Relaxed point defects in Ca3CdNi8 (R-3m)

Each is one defect in a periodic cell, named by the atoms that it adds and removes. Nearby atoms may have rearranged, and its site needn't be the most stable one. Unless it was free, the lattice is the bulk crystal's, which may come from another functional.

One interstitial H atom (Ca3CdHNi8, net moment 2.1 μB), relaxed in r2SCAN with the lattice free:
13
Lattice="2.535 4.3907 0 2.535 -4.3907 0 0 11.7085 -8.3193" pbc="T T T"
Ni 2.638 10.265 -8.283
Ni 2.638 13.192 -8.293
Ca 0.103 11.728 -8.245
Ni 1.385 9.542 -6.363
Ni 3.89 9.542 -6.363
Ni 2.638 11.711 -6.363
H 2.638 4.411 -5.575
Ca 2.638 7.338 -4.948
Cd 0.103 5.874 -4.089
Ca 2.638 4.411 -3.193
Ni 2.638 0.003 -1.852
Ni 1.356 2.224 -1.852
Ni 3.92 2.224 -1.852
